Relaxed structures from a DFT study of an adlayer of TiCp on Si-terminated C49-TiSi2(021) (axes a < c < b)

They can include metastable forms and reference structures, such as a clean host or a free molecule. Learned potentials proposed many of the starting structures, and made any amorphous part.

A slab (C10H10Si84Ti44), relaxed in rev-vdW-DF2 with the first 70 atoms held:
148
Lattice="14.5656 0 0 -6.4782 13.0456 0 0 0 27.5" pbc="T T F"
Si 7.088 1.365 6
Si 4.082 3.228 6
Si 1.076 5.092 6
Si -1.93 6.956 6
Si 9.629 8.819 6
Si 6.623 10.683 6
Si 3.616 12.547 6
Si 0.186 0.299 6.371
Si 11.745 2.163 6.371
Si 8.739 4.027 6.371
Si 5.732 5.89 6.371
Si 2.726 7.754 6.371
Si -0.28 9.618 6.371
Si -3.286 11.481 6.371
Ti 4.557 0.638 7.026
Ti 1.551 2.502 7.026
Ti -1.455 4.365 7.026
Ti 10.104 6.229 7.026
Ti 7.098 8.092 7.026
Ti 4.091 9.956 7.026
Ti 1.085 11.82 7.026
Ti 9.312 1.595 7.299
Ti 6.306 3.459 7.299
Ti 3.3 5.322 7.299
Ti 0.293 7.186 7.299
Ti -2.713 9.05 7.299
Ti 8.846 10.913 7.299
Ti 5.84 12.777 7.299
Si 2.124 0.07 7.954
Si -0.882 1.933 7.954
Si 10.677 3.797 7.954
Si 7.671 5.661 7.954
Si 4.665 7.524 7.954
Si 1.658 9.388 7.954
Si -1.348 11.252 7.954
Si 6.78 0.868 8.325
Si 3.774 2.732 8.325
Si 0.768 4.595 8.325
Si -2.238 6.459 8.325
Si 9.321 8.323 8.325
Si 6.315 10.186 8.325
Si 3.309 12.05 8.325
Si 10.971 0.914 9.162
Si 7.964 2.778 9.162
Si 4.958 4.641 9.162
Si 1.952 6.505 9.162
Si -1.054 8.369 9.162
Si -4.061 10.232 9.162
Si 7.499 12.096 9.162
Si 1.062 1.712 9.533
Si 12.621 3.576 9.533
Si 9.615 5.44 9.533
Si 6.608 7.303 9.533
Si 3.602 9.167 9.533
Si 0.596 11.031 9.533
Si -2.41 12.894 9.533
Ti 8.439 0.187 10.188
Ti 5.433 2.051 10.188
Ti 2.427 3.915 10.188
Ti -0.579 5.778 10.188
Ti -3.586 7.642 10.188
Ti 7.974 9.506 10.188
Ti 4.967 11.369 10.188
Ti 13.194 1.145 10.46
Ti 10.188 3.008 10.46
Ti 7.182 4.872 10.46
Ti 4.176 6.736 10.46
Ti 1.169 8.599 10.46
Ti -1.837 10.463 10.46
Ti -4.843 12.326 10.46
Si 3.003 1.476 11.119
Si -0.013 3.345 11.119
Si 11.548 5.212 11.126
Si 8.534 7.071 11.132
Si 5.539 8.934 11.14
Si 2.538 10.789 11.132
Si -0.468 12.661 11.127
Si 10.642 0.376 11.53
Si 7.636 2.237 11.523
Si 4.636 4.115 11.508
Si 1.624 5.983 11.508
Si -1.392 7.835 11.523
Si -4.396 9.7 11.529
Si 7.154 11.539 11.537
Si 0.245 0.394 12.315
Si 11.825 2.29 12.319
Si 8.792 4.142 12.325
Si 5.811 6.01 12.33
Si 2.799 7.878 12.33
Si -0.201 9.717 12.325
Si -3.207 11.612 12.315
Si 4.96 1.276 12.749
Si 1.947 3.142 12.738
Si -1.064 5.008 12.748
Si 10.482 6.898 12.777
Si 7.507 8.757 12.812
Si 4.504 10.619 12.812
Si 1.515 12.456 12.777
Ti 3.331 5.373 13.334
Ti 9.374 1.655 13.378
Ti 6.323 3.502 13.366
Ti 0.324 7.22 13.369
Ti -2.687 9.134 13.377
Ti 8.905 10.977 13.382
Ti 5.87 12.857 13.382
Ti 2.442 0.698 13.539
Ti -0.461 2.496 13.539
Ti 10.986 4.427 13.545
Ti -0.922 11.809 13.545
Ti 8.042 6.263 13.602
Ti 5.038 8.126 13.598
Ti 2.033 9.989 13.602
Si 6.982 1.004 14.347
Si 3.808 2.974 14.344
Si 0.97 4.732 14.341
Si -2.207 6.703 14.343
Si 9.386 8.418 14.372
Si 6.38 10.292 14.366
Si 3.363 12.15 14.372
Si 0.12 0.191 14.648
Si 11.752 2.18 14.665
Si 8.657 3.909 14.653
Si 5.648 5.778 14.652
Si 2.664 7.629 14.652
Si -0.35 9.492 14.652
Si -3.275 11.495 14.66
Ti 4.695 0.865 15.396
Ti -1.317 4.59 15.396
C 5.837 1.213 17.407
C 3.534 1.257 17.43
H 6.877 1.529 17.417
H 2.505 1.608 17.42
C 4.702 2.073 17.404
H -1.09 2.312 17.42
H 4.724 3.16 17.403
C -1.197 3.394 17.416
H 11.138 3.69 17.419
H 0.926 4.107 17.444
C 12.137 4.119 17.414
C -0.137 4.338 17.434
C -2.12 5.504 17.429
C -0.705 5.64 17.433
H -2.84 6.318 17.434
H -0.153 6.577 17.419
H -0.488 12.021 17.423
C -1.109 12.914 17.429
H -3.187 12.083 17.498
C -2.528 12.948 17.457

A slab (C15H15Si84Ti45), relaxed in rev-vdW-DF2 with the first 70 atoms held:
159
Lattice="14.5656 0 0 -6.4782 13.0456 0 0 0 27.5" pbc="T T F"
Si 7.088 1.365 6
Si 4.082 3.228 6
Si 1.076 5.092 6
Si -1.93 6.956 6
Si 9.629 8.819 6
Si 6.623 10.683 6
Si 3.616 12.547 6
Si 0.186 0.299 6.371
Si 11.745 2.163 6.371
Si 8.739 4.027 6.371
Si 5.732 5.89 6.371
Si 2.726 7.754 6.371
Si -0.28 9.618 6.371
Si -3.286 11.481 6.371
Ti 4.557 0.638 7.026
Ti 1.551 2.502 7.026
Ti -1.455 4.365 7.026
Ti 10.104 6.229 7.026
Ti 7.098 8.092 7.026
Ti 4.091 9.956 7.026
Ti 1.085 11.82 7.026
Ti 9.312 1.595 7.299
Ti 6.306 3.459 7.299
Ti 3.3 5.322 7.299
Ti 0.293 7.186 7.299
Ti -2.713 9.05 7.299
Ti 8.846 10.913 7.299
Ti 5.84 12.777 7.299
Si 2.124 0.07 7.954
Si -0.882 1.933 7.954
Si 10.677 3.797 7.954
Si 7.671 5.661 7.954
Si 4.665 7.524 7.954
Si 1.658 9.388 7.954
Si -1.348 11.252 7.954
Si 6.78 0.868 8.325
Si 3.774 2.732 8.325
Si 0.768 4.595 8.325
Si -2.238 6.459 8.325
Si 9.321 8.323 8.325
Si 6.315 10.186 8.325
Si 3.309 12.05 8.325
Si 10.971 0.914 9.162
Si 7.964 2.778 9.162
Si 4.958 4.641 9.162
Si 1.952 6.505 9.162
Si -1.054 8.369 9.162
Si -4.061 10.232 9.162
Si 7.499 12.096 9.162
Si 1.062 1.712 9.533
Si 12.621 3.576 9.533
Si 9.615 5.44 9.533
Si 6.608 7.303 9.533
Si 3.602 9.167 9.533
Si 0.596 11.031 9.533
Si -2.41 12.894 9.533
Ti 8.439 0.187 10.188
Ti 5.433 2.051 10.188
Ti 2.427 3.915 10.188
Ti -0.579 5.778 10.188
Ti -3.586 7.642 10.188
Ti 7.974 9.506 10.188
Ti 4.967 11.369 10.188
Ti 13.194 1.145 10.46
Ti 10.188 3.008 10.46
Ti 7.182 4.872 10.46
Ti 4.176 6.736 10.46
Ti 1.169 8.599 10.46
Ti -1.837 10.463 10.46
Ti -4.843 12.326 10.46
Si 3.003 1.478 11.119
Si -0.015 3.348 11.122
Si 11.552 5.213 11.128
Si 8.542 7.065 11.124
Si 5.544 8.938 11.127
Si 2.539 10.794 11.122
Si -0.477 12.665 11.12
Si 10.649 0.391 11.523
Si 7.635 2.245 11.517
Si 4.628 4.109 11.517
Si 1.626 5.985 11.522
Si -1.391 7.826 11.529
Si -4.387 9.705 11.52
Si 7.162 11.553 11.53
Si 0.243 0.398 12.322
Si 11.827 2.293 12.323
Si 8.793 4.145 12.327
Si 5.814 5.992 12.327
Si 2.806 7.886 12.325
Si -0.217 9.713 12.322
Si -3.203 11.616 12.315
Si 4.951 1.274 12.748
Si 1.944 3.145 12.739
Si 1.486 12.458 12.742
Si -1.059 5.014 12.758
Si 10.484 6.894 12.775
Si 7.525 8.729 12.774
Si 4.495 10.6 12.756
Ti 9.357 1.655 13.371
Ti 6.324 3.488 13.375
Ti 3.332 5.39 13.371
Ti 0.344 7.229 13.401
Ti -2.7 9.128 13.38
Ti 8.912 10.96 13.379
Ti 5.856 12.842 13.402
Ti 2.436 0.697 13.535
Ti -0.467 2.493 13.543
Ti 10.988 4.425 13.542
Ti 5.089 8.083 13.541
Ti 1.975 10.009 13.543
Ti -0.926 11.809 13.538
Ti 8.043 6.26 13.596
Si 3.797 2.978 14.348
Si -2.205 6.699 14.348
Si 6.517 10.323 14.346
Si 6.985 0.996 14.353
Si 0.962 4.715 14.361
Si 9.38 8.419 14.371
Si 3.331 12.278 14.362
Si 0.115 0.171 14.657
Si 11.736 2.171 14.673
Si 8.662 3.904 14.656
Si 5.657 5.769 14.656
Si 2.736 7.75 14.674
Si -0.363 9.495 14.657
Si -3.278 11.495 14.662
Ti 4.692 0.867 15.391
Ti -1.329 4.587 15.404
Ti 4.237 10.17 15.405
C 3.768 0.097 17.447
C 5.881 1.005 17.407
H 6.963 1.111 17.421
C 3.634 1.507 17.43
H 2.699 2.06 17.419
C 4.94 2.072 17.404
H -0.132 2.651 17.442
H 5.177 3.133 17.383
C -0.709 3.573 17.445
C -0.184 4.896 17.421
C -2.483 5.04 17.432
H 0.869 5.168 17.432
H 11.071 5.44 17.413
C -1.281 5.803 17.409
H -1.213 6.889 17.396
H 6.207 8.908 17.415
C 5.293 9.496 17.434
H 1.98 10.014 17.441
C 3.065 10.081 17.439
C 5.211 10.917 17.418
C 3.835 11.279 17.429
H 6.054 11.605 17.399
H -0.893 11.826 17.422
H 3.442 12.293 17.448
C -1.322 12.825 17.422
H 11.741 2.834 17.501
C 12.438 3.669 17.464
H 3.705 7.929 17.475
C 3.973 8.983 17.452
H -3.53 12.428 17.479

A slab (C15H15Si84Ti45), relaxed in rev-vdW-DF2 with the first 70 atoms held:
159
Lattice="14.5656 0 0 -6.4782 13.0456 0 0 0 27.5" pbc="T T F"
Si 7.088 1.365 6
Si 4.082 3.228 6
Si 1.076 5.092 6
Si -1.93 6.956 6
Si 9.629 8.819 6
Si 6.623 10.683 6
Si 3.616 12.547 6
Si 0.186 0.299 6.371
Si 11.745 2.163 6.371
Si 8.739 4.027 6.371
Si 5.732 5.89 6.371
Si 2.726 7.754 6.371
Si -0.28 9.618 6.371
Si -3.286 11.481 6.371
Ti 4.557 0.638 7.026
Ti 1.551 2.502 7.026
Ti -1.455 4.365 7.026
Ti 10.104 6.229 7.026
Ti 7.098 8.092 7.026
Ti 4.091 9.956 7.026
Ti 1.085 11.82 7.026
Ti 9.312 1.595 7.299
Ti 6.306 3.459 7.299
Ti 3.3 5.322 7.299
Ti 0.293 7.186 7.299
Ti -2.713 9.05 7.299
Ti 8.846 10.913 7.299
Ti 5.84 12.777 7.299
Si 2.124 0.07 7.954
Si -0.882 1.933 7.954
Si 10.677 3.797 7.954
Si 7.671 5.661 7.954
Si 4.665 7.524 7.954
Si 1.658 9.388 7.954
Si -1.348 11.252 7.954
Si 6.78 0.868 8.325
Si 3.774 2.732 8.325
Si 0.768 4.595 8.325
Si -2.238 6.459 8.325
Si 9.321 8.323 8.325
Si 6.315 10.186 8.325
Si 3.309 12.05 8.325
Si 10.971 0.914 9.162
Si 7.964 2.778 9.162
Si 4.958 4.641 9.162
Si 1.952 6.505 9.162
Si -1.054 8.369 9.162
Si -4.061 10.232 9.162
Si 7.499 12.096 9.162
Si 1.062 1.712 9.533
Si 12.621 3.576 9.533
Si 9.615 5.44 9.533
Si 6.608 7.303 9.533
Si 3.602 9.167 9.533
Si 0.596 11.031 9.533
Si -2.41 12.894 9.533
Ti 8.439 0.187 10.188
Ti 5.433 2.051 10.188
Ti 2.427 3.915 10.188
Ti -0.579 5.778 10.188
Ti -3.586 7.642 10.188
Ti 7.974 9.506 10.188
Ti 4.967 11.369 10.188
Ti 13.194 1.145 10.46
Ti 10.188 3.008 10.46
Ti 7.182 4.872 10.46
Ti 4.176 6.736 10.46
Ti 1.169 8.599 10.46
Ti -1.837 10.463 10.46
Ti -4.843 12.326 10.46
Si 2.999 1.486 11.127
Si -0.012 3.337 11.124
Si 11.556 5.21 11.127
Si 8.551 7.067 11.122
Si 5.535 8.938 11.12
Si 2.537 10.797 11.12
Si -0.48 12.665 11.123
Si 10.64 0.382 11.517
Si 7.638 2.257 11.522
Si 4.621 4.099 11.529
Si 1.625 5.978 11.52
Si -1.39 7.826 11.53
Si -4.381 9.709 11.523
Si 7.169 11.563 11.516
Si 0.239 0.417 12.327
Si 11.827 2.264 12.327
Si 8.817 4.157 12.327
Si 5.795 5.986 12.322
Si 2.81 7.889 12.315
Si -0.222 9.717 12.322
Si -3.203 11.612 12.324
Si 7.497 8.731 12.741
Si 4.486 10.593 12.748
Si 1.478 12.463 12.741
Si 4.954 1.286 12.757
Si 1.93 3.167 12.774
Si -1.029 5.003 12.776
Si 10.508 6.872 12.756
Ti 9.344 1.662 13.372
Ti 6.356 3.503 13.401
Ti 3.313 5.402 13.379
Ti 0.358 7.234 13.38
Ti -2.696 9.115 13.403
Ti 8.892 10.973 13.371
Ti 5.859 12.807 13.373
Ti 2.435 0.698 13.541
Ti 11.1 4.355 13.541
Ti 7.986 6.282 13.543
Ti 5.087 8.082 13.538
Ti 1.971 10.015 13.537
Ti -0.933 11.811 13.544
Ti -0.511 2.534 13.596
Si 3.807 2.974 14.344
Si -2.038 6.596 14.347
Si 3.332 12.293 14.35
Si 6.972 0.988 14.362
Si 0.829 4.692 14.37
Si 9.343 8.552 14.356
Si 6.521 10.316 14.35
Si 0.108 0.176 14.656
Si 11.669 2.04 14.656
Si 8.749 4.024 14.677
Si 5.65 5.769 14.657
Si 2.735 7.767 14.661
Si -0.35 9.49 14.658
Si -3.294 11.49 14.673
Ti 4.679 0.863 15.405
Ti 10.242 6.443 15.405
Ti 4.232 10.184 15.391
C 5.816 1.139 17.43
C 3.523 1.361 17.427
H 6.876 1.375 17.449
H 2.526 1.794 17.399
C 4.75 2.082 17.411
H 4.854 3.164 17.396
H 10.172 4.146 17.442
C 10.21 5.232 17.434
H -2.158 5.642 17.442
H 8.04 5.823 17.422
C 11.388 6.019 17.444
C 9.087 6.115 17.425
C -3.562 7.388 17.44
C 9.583 7.447 17.437
H -2.888 8.241 17.421
H 5.414 8.233 17.422
H 8.982 8.352 17.448
C 4.85 9.163 17.426
C 5.397 10.479 17.399
C 3.101 10.659 17.431
H 6.453 10.735 17.406
H 2.096 11.073 17.418
C 4.315 11.403 17.397
H 4.401 12.487 17.383
C -1.233 12.879 17.449
H 2.725 8.458 17.5
C 3.434 9.282 17.458
H -0.688 11.938 17.454
H -3.374 12.215 17.491
C -2.648 13.025 17.459

A slab (C15H15Si84Ti45), relaxed in rev-vdW-DF2 with the first 70 atoms held:
159
Lattice="14.5656 0 0 -6.4782 13.0456 0 0 0 27.5" pbc="T T F"
Si 7.088 1.365 6
Si 4.082 3.228 6
Si 1.076 5.092 6
Si -1.93 6.956 6
Si 9.629 8.819 6
Si 6.623 10.683 6
Si 3.616 12.547 6
Si 0.186 0.299 6.371
Si 11.745 2.163 6.371
Si 8.739 4.027 6.371
Si 5.732 5.89 6.371
Si 2.726 7.754 6.371
Si -0.28 9.618 6.371
Si -3.286 11.481 6.371
Ti 4.557 0.638 7.026
Ti 1.551 2.502 7.026
Ti -1.455 4.365 7.026
Ti 10.104 6.229 7.026
Ti 7.098 8.092 7.026
Ti 4.091 9.956 7.026
Ti 1.085 11.82 7.026
Ti 9.312 1.595 7.299
Ti 6.306 3.459 7.299
Ti 3.3 5.322 7.299
Ti 0.293 7.186 7.299
Ti -2.713 9.05 7.299
Ti 8.846 10.913 7.299
Ti 5.84 12.777 7.299
Si 2.124 0.07 7.954
Si -0.882 1.933 7.954
Si 10.677 3.797 7.954
Si 7.671 5.661 7.954
Si 4.665 7.524 7.954
Si 1.658 9.388 7.954
Si -1.348 11.252 7.954
Si 6.78 0.868 8.325
Si 3.774 2.732 8.325
Si 0.768 4.595 8.325
Si -2.238 6.459 8.325
Si 9.321 8.323 8.325
Si 6.315 10.186 8.325
Si 3.309 12.05 8.325
Si 10.971 0.914 9.162
Si 7.964 2.778 9.162
Si 4.958 4.641 9.162
Si 1.952 6.505 9.162
Si -1.054 8.369 9.162
Si -4.061 10.232 9.162
Si 7.499 12.096 9.162
Si 1.062 1.712 9.533
Si 12.621 3.576 9.533
Si 9.615 5.44 9.533
Si 6.608 7.303 9.533
Si 3.602 9.167 9.533
Si 0.596 11.031 9.533
Si -2.41 12.894 9.533
Ti 8.439 0.187 10.188
Ti 5.433 2.051 10.188
Ti 2.427 3.915 10.188
Ti -0.579 5.778 10.188
Ti -3.586 7.642 10.188
Ti 7.974 9.506 10.188
Ti 4.967 11.369 10.188
Ti 13.194 1.145 10.46
Ti 10.188 3.008 10.46
Ti 7.182 4.872 10.46
Ti 4.176 6.736 10.46
Ti 1.169 8.599 10.46
Ti -1.837 10.463 10.46
Ti -4.843 12.326 10.46
Si 3.004 1.476 11.122
Si -0.011 3.347 11.12
Si 11.555 5.206 11.12
Si 8.539 7.074 11.122
Si 5.539 8.941 11.127
Si 2.529 10.792 11.124
Si -0.469 12.665 11.127
Si 10.644 0.387 11.52
Si 7.628 2.235 11.529
Si 4.637 4.118 11.523
Si 1.623 5.973 11.517
Si -1.384 7.837 11.517
Si -4.386 9.713 11.523
Si 7.162 11.554 11.53
Si 0.249 0.395 12.322
Si 11.829 2.298 12.315
Si 8.796 4.126 12.322
Si 5.815 6.02 12.326
Si 2.78 7.872 12.327
Si -0.198 9.719 12.327
Si -3.206 11.614 12.323
Si 1.951 3.14 12.742
Si -1.061 5.002 12.747
Si 10.497 6.872 12.74
Si 4.962 1.283 12.756
Si 7.494 8.741 12.756
Si 4.471 10.622 12.775
Si 1.512 12.456 12.774
Ti 9.377 1.643 13.379
Ti 6.324 3.524 13.401
Ti 3.345 5.382 13.371
Ti 0.313 7.217 13.375
Ti -2.68 9.118 13.372
Ti 8.898 10.957 13.402
Ti 5.854 12.857 13.38
Ti 2.441 0.691 13.544
Ti -0.46 2.491 13.538
Ti 10.99 4.425 13.536
Ti 8.086 6.22 13.545
Ti 4.976 8.152 13.54
Ti -0.924 11.81 13.541
Ti 2.031 9.988 13.596
Si 6.983 1.006 14.345
Si -2.214 6.704 14.348
Si 6.349 10.429 14.345
Si 3.796 2.961 14.361
Si 0.974 4.724 14.351
Si 9.515 8.444 14.36
Si 3.368 12.148 14.37
Si 0.105 0.178 14.657
Si 11.754 2.177 14.662
Si 8.67 3.899 14.658
Si 5.725 5.898 14.675
Si 2.65 7.632 14.657
Si -0.355 9.496 14.656
Si -3.275 11.478 14.673
Ti 4.705 0.854 15.403
Ti -1.317 4.594 15.391
Ti 7.224 8.317 15.405
C 3.534 1.025 17.448
H 2.459 1.192 17.449
C 5.808 1.383 17.403
H 6.778 1.875 17.39
C 4.541 2.032 17.416
H -0.366 2.53 17.421
H 4.374 3.106 17.424
C -0.824 3.517 17.422
C 12.344 3.792 17.448
C -0.137 4.764 17.406
H 0.941 4.902 17.419
C -2.398 5.196 17.431
H 11.215 5.72 17.417
C -1.11 5.801 17.404
H 8.048 6.207 17.438
H -0.905 6.869 17.386
C 7.645 7.216 17.436
C 6.263 7.568 17.45
C 8.399 8.424 17.43
H 9.482 8.504 17.45
C 6.164 8.98 17.436
C 7.483 9.513 17.422
H 5.242 9.556 17.417
H 7.744 10.568 17.402
H -0.128 12.253 17.409
C -0.895 13.023 17.43
H 11.547 3.052 17.481
H 5.426 6.875 17.471
H -2.786 11.838 17.51
C -2.295 12.808 17.469

A slab (C15H15Si84Ti45), relaxed in rev-vdW-DF2 with the first 70 atoms held:
159
Lattice="14.5656 0 0 -6.4782 13.0456 0 0 0 27.5" pbc="T T F"
Si 7.088 1.365 6
Si 4.082 3.228 6
Si 1.076 5.092 6
Si -1.93 6.956 6
Si 9.629 8.819 6
Si 6.623 10.683 6
Si 3.616 12.547 6
Si 0.186 0.299 6.371
Si 11.745 2.163 6.371
Si 8.739 4.027 6.371
Si 5.732 5.89 6.371
Si 2.726 7.754 6.371
Si -0.28 9.618 6.371
Si -3.286 11.481 6.371
Ti 4.557 0.638 7.026
Ti 1.551 2.502 7.026
Ti -1.455 4.365 7.026
Ti 10.104 6.229 7.026
Ti 7.098 8.092 7.026
Ti 4.091 9.956 7.026
Ti 1.085 11.82 7.026
Ti 9.312 1.595 7.299
Ti 6.306 3.459 7.299
Ti 3.3 5.322 7.299
Ti 0.293 7.186 7.299
Ti -2.713 9.05 7.299
Ti 8.846 10.913 7.299
Ti 5.84 12.777 7.299
Si 2.124 0.07 7.954
Si -0.882 1.933 7.954
Si 10.677 3.797 7.954
Si 7.671 5.661 7.954
Si 4.665 7.524 7.954
Si 1.658 9.388 7.954
Si -1.348 11.252 7.954
Si 6.78 0.868 8.325
Si 3.774 2.732 8.325
Si 0.768 4.595 8.325
Si -2.238 6.459 8.325
Si 9.321 8.323 8.325
Si 6.315 10.186 8.325
Si 3.309 12.05 8.325
Si 10.971 0.914 9.162
Si 7.964 2.778 9.162
Si 4.958 4.641 9.162
Si 1.952 6.505 9.162
Si -1.054 8.369 9.162
Si -4.061 10.232 9.162
Si 7.499 12.096 9.162
Si 1.062 1.712 9.533
Si 12.621 3.576 9.533
Si 9.615 5.44 9.533
Si 6.608 7.303 9.533
Si 3.602 9.167 9.533
Si 0.596 11.031 9.533
Si -2.41 12.894 9.533
Ti 8.439 0.187 10.188
Ti 5.433 2.051 10.188
Ti 2.427 3.915 10.188
Ti -0.579 5.778 10.188
Ti -3.586 7.642 10.188
Ti 7.974 9.506 10.188
Ti 4.967 11.369 10.188
Ti 13.194 1.145 10.46
Ti 10.188 3.008 10.46
Ti 7.182 4.872 10.46
Ti 4.176 6.736 10.46
Ti 1.169 8.599 10.46
Ti -1.837 10.463 10.46
Ti -4.843 12.326 10.46
Si 2.999 1.486 11.127
Si -0.011 3.338 11.124
Si 11.556 5.21 11.127
Si 8.551 7.067 11.121
Si 5.535 8.938 11.12
Si 2.537 10.797 11.12
Si -0.48 12.665 11.123
Si 10.64 0.382 11.517
Si 7.638 2.257 11.522
Si 4.621 4.099 11.53
Si 1.625 5.978 11.52
Si -1.39 7.826 11.53
Si -4.381 9.709 11.523
Si 7.17 11.563 11.516
Si 0.24 0.417 12.326
Si 11.827 2.264 12.326
Si 8.817 4.158 12.326
Si 5.796 5.986 12.322
Si 2.81 7.889 12.315
Si -0.222 9.716 12.322
Si -3.203 11.611 12.324
Si 7.498 8.731 12.74
Si 4.486 10.593 12.748
Si 1.478 12.463 12.741
Si 4.953 1.286 12.757
Si 1.931 3.167 12.774
Si -1.029 5.003 12.776
Si 10.508 6.872 12.756
Ti 9.344 1.661 13.372
Ti 6.356 3.502 13.401
Ti 3.314 5.402 13.38
Ti 0.359 7.234 13.379
Ti -2.696 9.114 13.403
Ti 8.892 10.972 13.371
Ti 5.86 12.807 13.373
Ti 2.435 0.698 13.541
Ti 11.1 4.354 13.542
Ti 7.988 6.283 13.542
Ti 5.087 8.082 13.538
Ti 1.971 10.015 13.537
Ti -0.932 11.811 13.544
Ti -0.51 2.533 13.595
Si 3.808 2.974 14.346
Si -2.039 6.595 14.347
Si 6.52 10.315 14.35
Si 6.973 0.988 14.361
Si 0.828 4.693 14.369
Si 9.342 8.553 14.357
Si 3.332 12.293 14.35
Si 0.109 0.177 14.656
Si 11.671 2.037 14.654
Si 8.75 4.022 14.676
Si 5.653 5.769 14.658
Si 2.736 7.768 14.662
Si -0.349 9.49 14.658
Si -3.294 11.49 14.674
Ti 4.683 0.862 15.405
Ti 10.243 6.445 15.405
Ti 4.232 10.183 15.391
C 5.846 1.07 17.426
H 6.92 1.24 17.443
C 3.571 1.433 17.434
H 2.603 1.927 17.414
C 4.84 2.077 17.413
H 5.011 3.151 17.396
H 10.95 4.274 17.422
C 10.611 5.307 17.426
C 9.255 5.749 17.447
C -3.123 6.46 17.426
H -2.036 6.463 17.437
C 9.252 7.165 17.448
C 10.603 7.608 17.431
H 8.371 7.803 17.444
H 5.33 8.186 17.42
H -3.628 8.643 17.412
C 4.806 9.139 17.423
C 5.408 10.431 17.4
H 6.474 10.643 17.409
C 3.122 10.708 17.434
H 2.136 11.166 17.424
C 4.366 11.4 17.4
H -0.793 11.876 17.446
H 4.498 12.479 17.386
C -1.281 12.848 17.443
C 3.793 0.035 17.459
H 8.372 5.114 17.467
H 2.651 8.526 17.496
C 3.395 9.319 17.456
H -3.46 12.318 17.491
